Relaxed structures from a DFT study of SiMe3(NHSiMe3) adsorbed on bare monoclinic HfO2(-111)

They can include metastable forms and reference structures, such as a clean host or a free molecule. Learned potentials proposed many of the starting structures, and made any amorphous part.

The free adsorbate (C6H19NSi2), relaxed in r2SCAN+rVV10:
28
C6H19NSi2
Si 1.207 -1.006 -0.209
C 0.343 -2.649 0.028
H 1.036 -3.41 0.393
H -0.472 -2.572 0.751
H -0.083 -3.006 -0.913
C 2.594 -1.217 -1.444
H 2.211 -1.533 -2.417
H 3.304 -1.978 -1.112
H 3.149 -0.287 -1.587
C 1.891 -0.459 1.445
H 1.097 -0.298 2.177
H 2.449 0.476 1.351
H 2.565 -1.213 1.859
C -2.313 1.659 -1.456
Si -1.161 1.081 -0.102
C -2.069 -0.038 1.09
C -0.539 2.572 0.843
N 0.132 0.197 -0.84
H -1.79 2.293 -2.178
H -3.138 2.247 -1.048
H -2.74 0.815 -2.001
H -2.508 -0.895 0.577
H -1.41 -0.42 1.874
H -2.875 0.508 1.586
H -1.362 3.125 1.305
H -0.004 3.26 0.185
H 0.149 2.277 1.638
H 0.336 0.471 -1.792
